Relaxed structures: Pd3Se4

One point defect at a time was put into Pd3Se4: Se vacancy (site 1 of 2); Se vacancy (site 2 of 2); Se-on-Pd antisite (next to 6 Se). The perfect cell has 28 atoms. Its lattice was held, and the atoms relaxed.

Pd3Se4 (R-3m), relaxed in r2SCAN+rVV10:
{"group": "R-3m", "cell": {"a": 3.75, "c": 33.566}, "sites": [["Pd", "3a", 0, 0, 0], ["Pd", "6c", 0, 0, 0.1437], ["Se", "6c", 0, 0, 0.295], ["Se", "6c", 0, 0, 0.4432]]}

A neutral Se vacancy (site 1 of 2) in Pd3Se4 (R-3m), 28-atom cell, relaxed in r2SCAN+rVV10:
{"group": "R3m", "cell": {"a": 7.499, "c": 33.566}, "sites": [["Pd", "3a", 0, 0, 0], ["Pd", "3a", 0, 0, 0.1415], ["Pd", "3a", 0, 0, 0.856], ["Pd", "9b", 0.0014, 0.5007, 0.144], ["Pd", "9b", 0.0022, 0.5011, 0.8561], ["Pd", "9b", 0.1691, 0.3382, 0.3345], ["Se", "3a", 0, 0, 0.4432], ["Se", "3a", 0, 0, 0.5557], ["Se", "3a", 0, 0, 0.7109], ["Se", "9b", 0.0045, 0.5023, 0.2961], ["Se", "9b", 0.0091, 0.5046, 0.442], ["Se", "9b", 0.167, 0.334, 0.8897], ["Se", "9b", 0.17, 0.3399, 0.0367]]}

A neutral Se vacancy (site 1 of 2) in Pd3Se4 (R-3m), 28-atom cell, relaxed in rVV10:
{"group": "R3m", "cell": {"a": 7.651, "c": 34.228}, "sites": [["Pd", "3a", 0, 0, 0.0002], ["Pd", "3a", 0, 0, 0.1436], ["Pd", "3a", 0, 0, 0.8586], ["Pd", "9b", 0.0039, 0.502, 0.9994], ["Pd", "9b", 0.1676, 0.3353, 0.1894], ["Pd", "9b", 0.1681, 0.3361, 0.4764], ["Se", "3a", 0, 0, 0.2895], ["Se", "3a", 0, 0, 0.4434], ["Se", "3a", 0, 0, 0.5574], ["Se", "9b", 0.0074, 0.5037, 0.2969], ["Se", "9b", 0.1668, 0.3336, 0.7761], ["Se", "9b", 0.1688, 0.3376, 0.0377], ["Se", "9b", 0.171, 0.3421, 0.8916]]}

A neutral Se vacancy (site 2 of 2) in Pd3Se4 (R-3m), 28-atom cell, relaxed in r2SCAN+rVV10:
{"group": "R3m", "cell": {"a": 7.499, "c": 33.566}, "sites": [["Pd", "3a", 0, 0, 0.3585], ["Pd", "3a", 0, 0, 0.5023], ["Pd", "3a", 0, 0, 0.635], ["Pd", "9b", 0.0012, 0.5006, 0.502], ["Pd", "9b", 0.0055, 0.5028, 0.6453], ["Pd", "9b", 0.0374, 0.5187, 0.3557], ["Se", "3a", 0, 0, 0.0244], ["Se", "3a", 0, 0, 0.2069], ["Se", "3a", 0, 0, 0.7966], ["Se", "9b", 0.002, 0.501, 0.7972], ["Se", "9b", 0.0051, 0.5026, 0.0612], ["Se", "9b", 0.0173, 0.5086, 0.9428], ["Se", "9b", 0.1684, 0.3368, 0.5404]]}

A neutral Se vacancy (site 2 of 2) in Pd3Se4 (R-3m), 28-atom cell, relaxed in rVV10:
{"group": "R3m", "cell": {"a": 7.651, "c": 34.228}, "sites": [["Pd", "3a", 0, 0, 0.1411], ["Pd", "3a", 0, 0, 0.8652], ["Pd", "3a", 0, 0, 0.9979], ["Pd", "9b", 0.1673, 0.3347, 0.3315], ["Pd", "9b", 0.1694, 0.3388, 0.1883], ["Pd", "9b", 0.1858, 0.3717, 0.4772], ["Se", "3a", 0, 0, 0.2933], ["Se", "3a", 0, 0, 0.4747], ["Se", "3a", 0, 0, 0.7035], ["Se", "9b", 0.003, 0.5015, 0.2929], ["Se", "9b", 0.1674, 0.3349, 0.0364], ["Se", "9b", 0.1694, 0.3387, 0.7716], ["Se", "9b", 0.1751, 0.3503, 0.8911]]}

A neutral Se-on-Pd antisite (next to 6 Se) in Pd3Se4 (R-3m), 28-atom cell, relaxed in r2SCAN+rVV10:
{"group": "R-3m", "cell": {"a": 7.499, "c": 33.566}, "sites": [["Pd", "6c", 0, 0, 0.1432], ["Pd", "9e", 0, 0.5, 0], ["Pd", "18h", 0.0015, 0.5007, 0.8561], ["Se", "3a", 0, 0, 0], ["Se", "6c", 0, 0, 0.2942], ["Se", "6c", 0, 0, 0.4435], ["Se", "18h", 0.0009, 0.5005, 0.4432], ["Se", "18h", 0.0162, 0.5081, 0.2926]]}

A neutral Se-on-Pd antisite (next to 6 Se) in Pd3Se4 (R-3m), 28-atom cell, relaxed in rVV10:
{"group": "R-3m", "cell": {"a": 7.651, "c": 34.228}, "sites": [["Pd", "6c", 0, 0, 0.1426], ["Pd", "9e", 0, 0.5, 0], ["Pd", "18h", 0.002, 0.501, 0.8563], ["Se", "3a", 0, 0, 0], ["Se", "6c", 0, 0, 0.2941], ["Se", "6c", 0, 0, 0.4432], ["Se", "18h", 0.0013, 0.5006, 0.4425], ["Se", "18h", 0.0169, 0.5085, 0.2924]]}
